Relaxed structures: ZnS0.5Te0.5/ZnS0.8125Te0.1875 on GaAs(001)

Each layer is strained to the substrate's lattice, and an alloy is one quasirandom cell.

A superlattice of the two layers (S34Te14Zn48), relaxed in r2SCAN:
96
Lattice="7.9917 0 0 0 7.9917 0 0 0 33.3214" pbc="T T T"
Zn 7.861 3.964 0.702
Zn 7.971 0.046 0.805
Zn 4.142 3.841 0.831
Zn 3.983 0.151 0.936
S 1.94 0.079 2.178
S 6.025 0.06 2.164
S 6.042 3.942 2.193
Te 1.962 3.965 2.236
Zn 6.088 6.014 3.393
Zn 6.029 1.977 3.556
Zn 1.852 6.198 3.566
Zn 1.959 1.846 3.732
S 4.046 1.923 4.912
S 7.917 6.065 4.902
S 7.931 1.951 4.962
Te 4.028 6.05 4.979
Zn 7.965 4.027 6.145
Zn 7.848 0.003 6.318
Zn 3.993 3.794 6.289
Zn 4.165 0.186 6.496
Te 1.956 0.047 7.889
S 6.057 0.083 7.86
Te 1.939 3.929 7.862
Te 6.026 3.971 7.876
Zn 5.997 6.199 9.239
Zn 6.138 1.852 9.418
Zn 2.018 5.971 9.433
Zn 1.794 1.992 9.617
S 7.901 1.925 10.988
Te 4.029 1.961 10.975
Te 7.937 6.031 10.97
Te 4.066 6.057 10.991
Zn 7.798 3.816 12.353
Zn 7.969 0.14 12.543
Zn 4.207 4.001 12.55
Zn 3.978 0.023 12.715
Te 1.947 3.962 13.849
S 6.036 0.047 13.933
S 1.929 0.069 13.926
S 6.067 3.945 13.943
Zn 6.161 6.004 15.171
Zn 5.995 1.98 15.314
Zn 1.799 6.139 15.254
Zn 2.004 1.894 15.419
S 7.968 1.972 16.642
Te 4.004 6.013 16.632
S 4.022 1.97 16.675
S 7.957 6.014 16.693
Zn 7.99 3.945 17.945
Zn 7.964 0.037 17.978
Zn 4.025 0.131 18.132
Zn 3.99 3.855 18.077
S 1.953 0.047 19.309
S 1.952 3.927 19.299
S 6.036 3.936 19.3
S 6.044 0.054 19.354
Zn 1.871 5.98 20.503
Zn 6.13 5.973 20.514
Zn 1.977 1.984 20.681
Zn 6.021 2.012 20.692
S 0.009 5.981 21.923
S 0.008 1.992 21.974
S 4 1.997 21.998
Te 3.999 5.986 21.981
Zn 0.015 3.99 23.23
Zn 0.014 7.978 23.228
Zn 4.014 0.136 23.445
Zn 4.013 3.852 23.449
S 1.93 0.012 24.618
S 6.091 0.015 24.622
S 1.929 3.965 24.616
S 6.091 3.966 24.623
Zn 1.839 1.992 25.916
Zn 6.18 1.991 25.929
Zn 1.855 5.979 25.891
Zn 6.157 5.986 25.898
S 0.018 2.001 27.373
Te 4.003 1.998 27.369
S 0.013 5.989 27.365
Te 4.001 5.985 27.362
Zn 0.023 0.021 28.67
Zn 0.008 3.976 28.688
Zn 3.999 3.998 29.005
Zn 3.979 7.982 28.986
S 1.91 0.02 30.131
S 6.085 0.025 30.072
S 1.913 3.975 30.136
S 6.087 3.975 30.124
Zn 6.177 6.025 31.322
Zn 6.027 1.968 31.426
Zn 1.815 5.991 31.38
Zn 1.961 2 31.47
S 4.017 1.972 32.737
S 7.965 1.978 32.762
Te 4.018 6.02 32.757
S 7.964 6.022 32.821
